Relaxed crystal structures

Cs2LuReH6 (Fm-3m), relaxed in r2SCAN+rVV10:
{"group": "Fm-3m", "cell": {"a": 8.275}, "sites": [["Cs", "8c", 0.25, 0.25, 0.25], ["Re", "4a", 0, 0, 0], ["Lu", "4b", 0.5, 0.5, 0.5], ["H", "24e", 0.2284, 0, 0]]}

K2LuReH6 (Fm-3m), relaxed in r2SCAN+rVV10:
{"group": "Fm-3m", "cell": {"a": 7.865}, "sites": [["K", "8c", 0.25, 0.25, 0.25], ["Re", "4a", 0, 0, 0], ["Lu", "4b", 0.5, 0.5, 0.5], ["H", "24e", 0.2305, 0, 0]]}

Cs2LuIO6 (Fm-3m), relaxed in r2SCAN+rVV10:
{"group": "Fm-3m", "cell": {"a": 8.405}, "sites": [["Cs", "8c", 0.25, 0.25, 0.25], ["I", "4a", 0, 0, 0], ["Lu", "4b", 0.5, 0.5, 0.5], ["O", "24e", 0.2273, 0, 0]]}

Cs2PbHgF6 (Fm-3m), relaxed in r2SCAN+rVV10:
{"group": "Fm-3m", "cell": {"a": 9.351}, "sites": [["Cs", "8c", 0.25, 0.25, 0.25], ["Hg", "4a", 0, 0, 0], ["Pb", "4b", 0.5, 0.5, 0.5], ["F", "24e", 0.2445, 0, 0]]}

Cs2HgPtF6 (I4/mmm), relaxed in r2SCAN+rVV10:
{"group": "I4/mmm", "cell": {"a": 6.283, "c": 9.869}, "sites": [["Cs", "4d", 0, 0.5, 0.25], ["Hg", "2a", 0, 0, 0], ["Pt", "2b", 0, 0, 0.5], ["F", "4e", 0, 0, 0.2056], ["F", "8h", 0.2768, 0.2768, 0]]}

Cs2OsCdH6 (Fm-3m), relaxed in r2SCAN:
{"group": "Fm-3m", "cell": {"a": 9.176}, "sites": [["Cs", "8c", 0.25, 0.25, 0.25], ["Os", "4a", 0, 0, 0], ["Cd", "4b", 0.5, 0.5, 0.5], ["H", "24e", 0.1886, 0, 0]]}

Cs2PbHgF6 (R-3), relaxed in r2SCAN+rVV10:
{"group": "R-3", "cell": {"a": 6.624, "c": 16.087}, "sites": [["Cs", "6c", 0, 0, 0.2497], ["Hg", "3a", 0, 0, 0], ["Pb", "3b", 0, 0, 0.5], ["F", "18f", 0.1903, 0.3259, 0.0815]]}

Cs2LaReO6 (Fm-3m), relaxed in r2SCAN:
{"group": "Fm-3m", "cell": {"a": 8.705}, "sites": [["Cs", "8c", 0.25, 0.25, 0.25], ["Re", "4a", 0, 0, 0], ["La", "4b", 0.5, 0.5, 0.5], ["O", "24e", 0.217, 0, 0]]}

Cs2LaReO6 (Fm-3m), relaxed in r2SCAN+rVV10:
{"group": "Fm-3m", "cell": {"a": 8.669}, "sites": [["Cs", "8c", 0.25, 0.25, 0.25], ["Re", "4a", 0, 0, 0], ["La", "4b", 0.5, 0.5, 0.5], ["O", "24e", 0.2176, 0, 0]]}
